Relaxed structures: P4/mmm NbIr(110) on P63mc ZnS(10-10) [4H polytype]

3 cells of NbIr(110) on 1 of ZnS(10-10), with [001] along [1-210]; the film is strained by +2.6% and −1.6% in the plane and −1.1% along its normal. The learned potential PET-MAD placed the film on the substrate, for up to three pairs of terminations. DFT then relaxed up to 6 Å on each side of the interface, with the rest of the substrate held and the rest of the film rigid, and the same atoms of each slab alone.

The interface (18 Ir, 18 Nb, 24 S and 24 Zn atoms), relaxed in r2SCAN+rVV10:
84
Lattice="3.7959 0 0 0 12.425 0 0 0 44.8" pbc="T T F"
S 3.791 0.62 7.194
Zn 3.795 2.664 7.875
S 1.896 9.954 8.326
Zn 1.893 12.233 8.255
S 1.896 3.836 8.42
Zn 1.893 6.008 8.999
Zn 3.795 9.543 9.469
S 3.792 7.029 9.577
S 1.897 0.694 10.572
Zn 1.897 2.979 10.705
S 3.795 3.869 11.715
S 3.795 10.081 11.748
Zn 3.795 12.41 11.724
Zn 0 6.196 11.787
S 1.898 6.989 12.829
Zn 1.898 9.319 12.829
S 0 0.776 13.924
Zn 0 3.107 13.924
S 1.898 3.886 15.02
Zn 1.898 6.209 15.02
S 1.898 10.098 15.02
Zn 1.898 12.422 15.02
S 0 6.989 16.116
Zn 0 9.319 16.116
S 1.898 0.776 17.212
Zn 1.898 3.107 17.212
S 0 3.886 18.307
Zn 0 6.209 18.307
S 0 10.098 18.307
Zn 0 12.422 18.307
S 1.898 6.989 19.403
Zn 1.898 9.319 19.403
S 0 0.776 20.499
Zn 0 3.107 20.499
S 1.897 3.889 21.622
Zn 1.894 6.19 21.572
S 1.893 10.125 21.552
Zn 1.899 0.069 21.677
Zn 3.791 9.31 22.57
S 3.792 6.979 22.691
S 1.924 0.817 23.847
Zn 1.893 3.082 23.814
S 3.784 10.417 24.608
Zn 3.786 6.072 24.784
S 3.791 3.776 25.038
Zn 0.031 0.355 25.342
Zn 1.886 10.101 25.755
S 1.886 7.085 25.964
Nb 3.788 2.474 27.347
Ir 1.846 0.473 27.535
Nb 3.783 10.843 27.611
Nb 3.78 6.469 27.657
Ir 1.876 4.443 27.812
Ir 1.876 8.65 27.771
Nb 3.774 0.385 29.567
Ir 1.884 2.399 29.565
Nb 3.776 4.438 29.62
Nb 3.776 8.61 29.611
Ir 1.88 10.7 29.59
Ir 1.881 6.557 29.688
Ir 1.877 0.321 31.601
Nb 3.779 2.364 31.573
Ir 1.878 4.45 31.641
Nb 3.776 6.534 31.638
Ir 1.877 8.619 31.639
Nb 3.776 10.682 31.609
Nb 3.776 0.32 33.627
Ir 1.878 2.389 33.617
Nb 3.776 4.462 33.627
Ir 1.878 6.53 33.617
Nb 3.776 8.603 33.627
Ir 1.878 10.672 33.617
Ir 1.878 0.317 35.65
Nb 3.779 2.389 35.632
Ir 1.878 4.459 35.65
Nb 3.779 6.531 35.632
Ir 1.878 8.6 35.65
Nb 3.779 10.673 35.632
Ir 1.882 2.388 37.548
Ir 1.882 6.529 37.548
Ir 1.882 10.671 37.548
Nb 3.781 0.318 37.662
Nb 3.781 4.459 37.662
Nb 3.781 8.601 37.662

The strained slab of P4/mmm NbIr(110) alone (18 Ir and 18 Nb atoms), relaxed in r2SCAN+rVV10:
36
Lattice="3.7959 0 0 0 12.425 0 0 0 24" pbc="T T F"
Nb 0.193 6.409 6.949
Nb 0.196 10.812 6.948
Nb 0.179 2.369 6.963
Ir 1.834 0.343 7.136
Ir 1.81 4.436 7.138
Ir 1.608 8.603 7.107
Nb 3.68 8.603 8.938
Nb 3.749 0.319 9.019
Ir 1.879 2.39 9.034
Nb 3.742 4.46 9.011
Ir 1.875 6.539 9.015
Ir 1.878 10.665 9.015
Ir 1.868 0.315 11.023
Nb 0.006 2.39 11.005
Ir 1.866 4.465 11.02
Nb 3.795 6.534 11.017
Ir 1.846 8.602 11.007
Nb 0.001 10.672 11.015
Nb 3.78 0.32 13.019
Ir 1.882 2.389 13.008
Nb 3.78 4.462 13.019
Ir 1.882 6.531 13.008
Nb 3.78 8.604 13.019
Ir 1.882 10.673 13.008
Ir 1.882 0.318 15.041
Nb 3.784 2.39 15.023
Ir 1.882 4.459 15.041
Nb 3.784 6.531 15.023
Ir 1.882 8.601 15.041
Nb 3.784 10.673 15.023
Ir 1.887 2.388 16.94
Ir 1.887 6.53 16.94
Ir 1.887 10.672 16.94
Nb 3.786 0.318 17.053
Nb 3.786 4.46 17.053
Nb 3.786 8.601 17.053
